Relaxed structures: Pnma PtSi(100) on P213 PtAl(111)

2 cells of PtSi(100) on 1 of PtAl(111), with [011] along [10-1]; the film is strained by +0.5% and −4.5% in the plane and +2.8% along its normal. The learned potential PET-MAD placed the film on the substrate, for up to three pairs of terminations. DFT then relaxed up to 6 Å on each side of the interface, with the rest of the substrate held and the rest of the film rigid, and the same atoms of each slab alone.

The interface (20 Al, 40 Pt and 20 Si atoms), relaxed in r2SCAN+rVV10:
80
Lattice="6.886 0 0 -3.443 5.9635 0 0 0 40.96" pbc="T T F"
Al -1.168 2.539 6.75
Al 1.83 3.686 6.755
Al -0.658 5.708 6.754
Pt 5.147 0.196 7.402
Pt 1.037 1.409 7.401
Pt 4.143 4.358 7.4
Al 3.443 1.989 8.242
Pt 0.001 3.975 8.613
Al -0.647 1.591 9.422
Al 2.386 4.609 9.422
Al -1.742 5.728 9.423
Pt 4.092 0.403 10.279
Pt 1.744 2.219 10.277
Pt 4.489 3.343 10.279
Al -0.003 3.974 11.157
Pt 0.001 0.001 11.356
Al 2.37 0.62 12.218
Al 5.165 1.742 12.218
Al 2.795 3.602 12.218
Pt 0.654 2.365 13.092
Pt -1.722 4.214 13.092
Pt 1.067 5.347 13.092
Al 0 0 13.97
Pt 3.443 1.988 14.16
Al -1.074 2.605 15.028
Al 1.707 3.728 15.028
Al -0.654 5.593 15.037
Pt 5.156 0.251 15.884
Pt 1.062 1.364 15.932
Pt 4.075 4.361 15.896
Al 3.442 2.014 16.765
Pt -0.029 3.953 16.972
Al 2.355 4.598 17.811
Al -0.646 1.609 17.913
Al -1.728 5.715 17.858
Pt 4.129 0.36 18.626
Pt 1.754 2.218 18.745
Pt 4.452 3.372 18.766
Al -0.111 3.955 19.595
Pt 3.463 5.891 19.724
Si 2.781 3.386 20.577
Si 4.357 0.267 20.913
Pt 2.26 1.259 21.65
Pt -2.113 4.312 21.708
Pt -0.589 1.388 21.932
Pt 0.777 4.022 21.88
Si 4.234 2.208 22.715
Si 2.746 5.161 22.752
Si -0.79 5.191 23.518
Si 0.948 2.186 23.656
Pt 3.014 1.356 24.63
Pt 4.118 4.03 24.638
Pt 1.268 4.398 24.649
Pt 5.883 1.069 24.732
Si 1.031 0.231 25.645
Si -0.718 3.264 25.638
Si 4.449 0.249 26.479
Si 2.727 3.231 26.479
Pt 2.379 1.052 27.46
Pt -0.476 1.393 27.538
Pt 0.658 4.034 27.46
Pt -2.198 4.375 27.538
Si 4.342 2.193 28.515
Si 2.621 5.175 28.515
Si 0.869 2.173 29.399
Si -0.853 5.155 29.399
Pt 2.934 1.38 30.299
Pt 1.212 4.362 30.299
Pt 5.795 1.043 30.384
Pt 4.073 4.025 30.384
Si 0.969 0.242 31.474
Si -0.752 3.224 31.474
Si 4.464 0.265 32.288
Si 2.742 3.246 32.288
Pt 2.462 1.095 33.175
Pt 0.74 4.077 33.175
Pt -0.493 1.378 33.303
Pt -2.215 4.36 33.303
Si 4.345 2.185 34.183
Si 2.624 5.167 34.183

The strained slab of Pnma PtSi(100) alone (20 Pt and 20 Si atoms), relaxed in r2SCAN+rVV10:
40
Lattice="6.886 0 0 -3.443 5.9635 0 0 0 26.88" pbc="T T F"
Si 4.475 0.31 6.799
Si 2.763 3.298 6.79
Pt 2.422 1.122 7.666
Pt 0.706 4.093 7.667
Pt -0.549 1.384 7.854
Pt -2.264 4.37 7.855
Si 4.336 2.219 8.716
Si 2.616 5.197 8.717
Si 0.973 2.261 9.512
Si -0.75 5.242 9.514
Pt 3.03 1.459 10.616
Pt 1.309 4.439 10.616
Pt 5.887 1.12 10.711
Pt 4.167 4.103 10.712
Si 1.059 0.322 11.601
Si -0.662 3.302 11.601
Si 4.465 0.296 12.469
Si 2.743 3.278 12.469
Pt 2.395 1.099 13.45
Pt -0.46 1.439 13.528
Pt 0.674 4.08 13.45
Pt -2.181 4.421 13.528
Si 4.358 2.239 14.506
Si 2.637 5.221 14.506
Si 0.885 2.219 15.389
Si -0.837 5.201 15.389
Pt 2.95 1.427 16.289
Pt 1.228 4.408 16.289
Pt 5.811 1.09 16.375
Pt 4.089 4.072 16.375
Si 0.985 0.289 17.465
Si -0.736 3.271 17.465
Si 4.48 0.311 18.278
Si 2.758 3.293 18.278
Pt 2.478 1.142 19.165
Pt 0.756 4.124 19.165
Pt -0.477 1.425 19.293
Pt -2.199 4.406 19.293
Si 4.362 2.232 20.173
Si 2.64 5.214 20.173

The interface (20 Al, 40 Pt and 20 Si atoms), relaxed in r2SCAN+rVV10:
80
Lattice="6.886 0 0 -3.443 5.9635 0 0 0 40.96" pbc="T T F"
Pt 3.442 1.987 6.601
Al -1.143 2.531 7.21
Al 1.825 3.71 7.211
Al -0.679 5.694 7.216
Pt 5.195 0.131 7.996
Pt 0.956 1.401 7.997
Pt 4.177 4.436 7.996
Al 3.441 1.987 8.981
Pt 0.001 3.977 9.076
Al -0.647 1.598 9.976
Al 2.383 4.608 9.974
Al -1.738 5.726 9.975
Pt 1.723 2.233 10.849
Pt 4.091 0.379 10.851
Pt 4.512 3.355 10.85
Al 0 3.976 11.718
Pt 0 0 11.907
Al 2.37 0.62 12.776
Al 5.165 1.742 12.776
Al 2.795 3.602 12.776
Pt 0.654 2.365 13.65
Pt -1.722 4.214 13.65
Pt 1.067 5.347 13.65
Al 0 0 14.529
Pt 3.447 1.98 14.728
Al -1.07 2.605 15.572
Al 1.727 3.724 15.577
Al -0.649 5.585 15.57
Pt 5.181 0.243 16.484
Pt 1.073 1.348 16.478
Pt 4.087 4.355 16.462
Al 3.455 1.948 17.344
Pt -0.001 3.974 17.487
Al -0.683 1.651 18.411
Al 2.32 4.614 18.399
Al -1.626 5.729 18.381
Pt 1.652 2.208 19.232
Pt 4.456 3.41 19.189
Pt 4.245 0.397 19.38
Al -0.151 4.024 20.09
Si 1.364 0.716 21.014
Si 3.049 3.767 20.994
Pt 2.698 5.951 21.788
Pt 5.062 2.752 21.968
Pt 1.045 2.947 22.014
Pt -0.153 5.632 22.058
Si -2.25 4.879 22.942
Si 3.064 1.855 22.954
Si -0.457 1.814 23.746
Si 1.314 4.814 23.801
Pt 1.628 2.617 24.803
Pt 4.471 2.977 24.835
Pt 3.351 5.628 24.823
Pt -0.655 5.953 24.87
Si 4.826 0.817 25.822
Si -0.351 3.762 25.804
Si 1.361 0.795 26.648
Si 3.082 3.777 26.648
Pt 6.186 0.007 27.629
Pt 1.021 2.989 27.629
Pt 5.053 2.65 27.707
Pt -0.111 5.632 27.707
Si 2.991 1.859 28.685
Si -2.174 4.841 28.685
Si -0.485 1.875 29.569
Si 1.236 4.857 29.569
Pt 1.583 2.672 30.468
Pt 3.304 5.654 30.468
Pt 2.721 0.026 30.554
Pt 4.443 3.008 30.554
Si 4.78 0.823 31.643
Si -0.385 3.805 31.643
Si 1.382 0.79 32.457
Si 3.103 3.772 32.457
Pt 1.1 2.939 33.344
Pt 2.821 5.92 33.344
Pt 5.032 2.658 33.472
Pt -0.133 5.64 33.472
Si 2.986 1.853 34.352
Si -2.179 4.834 34.352

The interface (20 Al, 40 Pt and 20 Si atoms), relaxed in r2SCAN+rVV10:
80
Lattice="6.886 0 0 -3.443 5.9635 0 0 0 40.96" pbc="T T F"
Al 3.444 1.996 6.63
Pt -0.002 3.977 6.939
Al -0.653 1.713 7.626
Al 2.29 4.547 7.623
Al -1.636 5.677 7.625
Pt 4.199 0.422 8.396
Pt 1.706 2.122 8.399
Pt 4.423 3.431 8.401
Al -0.003 3.976 9.37
Pt 0.001 0.002 9.5
Al 2.381 0.618 10.406
Al 5.161 1.754 10.407
Al 2.785 3.595 10.409
Pt 0.657 2.365 11.252
Pt -1.725 4.214 11.252
Pt 1.066 5.351 11.251
Al 0 0 12.13
Pt 3.443 1.988 12.32
Al -1.073 2.608 13.189
Al 1.722 3.73 13.189
Al -0.648 5.589 13.189
Pt 5.165 0.239 14.063
Pt 1.067 1.371 14.063
Pt 4.097 4.353 14.063
Al 3.441 1.982 14.93
Pt 0.011 3.977 15.114
Al -0.636 1.612 15.994
Al 2.384 4.613 15.998
Al -1.724 5.727 15.994
Pt 4.517 3.351 16.811
Pt 4.09 0.366 16.871
Pt 1.745 2.251 16.88
Al -0.019 4.005 17.722
Pt 0.024 0.041 17.991
Al 2.37 0.656 18.845
Al 5.157 1.658 18.758
Al 2.662 3.75 18.805
Pt -1.909 4.051 19.512
Pt 0.721 2.43 19.593
Pt 0.853 5.45 19.738
Si 0.463 0 20.62
Si -1.147 2.681 21.254
Pt 2.472 0.923 21.668
Pt 5.493 0.467 22.035
Pt 3.686 3.763 22.011
Pt 0.789 3.85 22.064
Si -1.207 4.852 22.901
Si 0.608 1.65 22.968
Si 3.917 1.737 23.585
Si 2.299 4.699 23.846
Pt 2.027 0.575 24.82
Pt 6.004 0.969 24.815
Pt 4.397 3.86 24.793
Pt 0.365 3.567 24.854
Si 2.399 2.738 25.809
Si 0.618 5.762 25.812
Si -1.093 2.765 26.642
Si -2.814 5.747 26.642
Pt 5.445 0.586 27.623
Pt 3.724 3.568 27.623
Pt 2.59 0.927 27.701
Pt 0.868 3.908 27.701
Si 0.522 1.727 28.678
Si -1.199 4.708 28.678
Si 3.935 1.707 29.562
Si 2.213 4.688 29.562
Pt 1.975 0.577 30.547
Pt 6 0.914 30.462
Pt 0.253 3.559 30.547
Pt 4.278 3.896 30.462
Si 2.314 2.758 31.637
Si 0.592 5.74 31.637
Si -1.078 2.78 32.451
Si -2.799 5.762 32.451
Pt 5.528 0.629 33.338
Pt 3.806 3.611 33.338
Pt 2.573 0.912 33.466
Pt 0.851 3.894 33.466
Si 0.526 1.719 34.346
Si -1.196 4.701 34.346
